Relaxed crystal structures

Cr3Si (Pm-3n), relaxed in PBE:
{"group": "Pm-3n", "cell": {"a": 4.513}, "sites": [["Cr", "6c", 0.25, 0, 0.5], ["Si", "2a", 0, 0, 0]]}

Cr3Os (Pm-3n), relaxed in PBE:
{"group": "Pm-3n", "cell": {"a": 4.642}, "sites": [["Cr", "6c", 0.25, 0, 0.5], ["Os", "2a", 0, 0, 0]]}

Cr3Re (Pm-3n), relaxed in PBE:
{"group": "Pm-3n", "cell": {"a": 4.664}, "sites": [["Cr", "6c", 0.25, 0, 0.5], ["Re", "2a", 0, 0, 0]]}

Cr3Ge (Pm-3n), relaxed in PBE:
{"group": "Pm-3n", "cell": {"a": 4.583}, "sites": [["Cr", "6c", 0.25, 0, 0.5], ["Ge", "2a", 0, 0, 0]]}

Mo3Si (Pm-3n), relaxed in PBE:
{"group": "Pm-3n", "cell": {"a": 4.906}, "sites": [["Mo", "6c", 0.25, 0, 0.5], ["Si", "2a", 0, 0, 0]]}

Cr3P (Pm-3n), relaxed in PBE:
{"group": "Pm-3n", "cell": {"a": 4.458}, "sites": [["Cr", "6c", 0.25, 0, 0.5], ["P", "2a", 0, 0, 0]]}

V3Co (Pm-3n), relaxed in PBE:
{"group": "Pm-3n", "cell": {"a": 4.647}, "sites": [["V", "6c", 0.25, 0, 0.5], ["Co", "2a", 0, 0, 0]]}

Cr3Be (Pm-3n), relaxed in PBE:
{"group": "Pm-3n", "cell": {"a": 4.401}, "sites": [["Cr", "6c", 0.25, 0, 0.5], ["Be", "2a", 0, 0, 0]]}

IrBe3 (Pm-3n), relaxed in PBE:
{"group": "Pm-3n", "cell": {"a": 4.304}, "sites": [["Be", "6c", 0.25, 0, 0.5], ["Ir", "2a", 0, 0, 0]]}

V3P (Pm-3n), relaxed in PBE:
{"group": "Pm-3n", "cell": {"a": 4.622}, "sites": [["V", "6c", 0.25, 0, 0.5], ["P", "2a", 0, 0, 0]]}
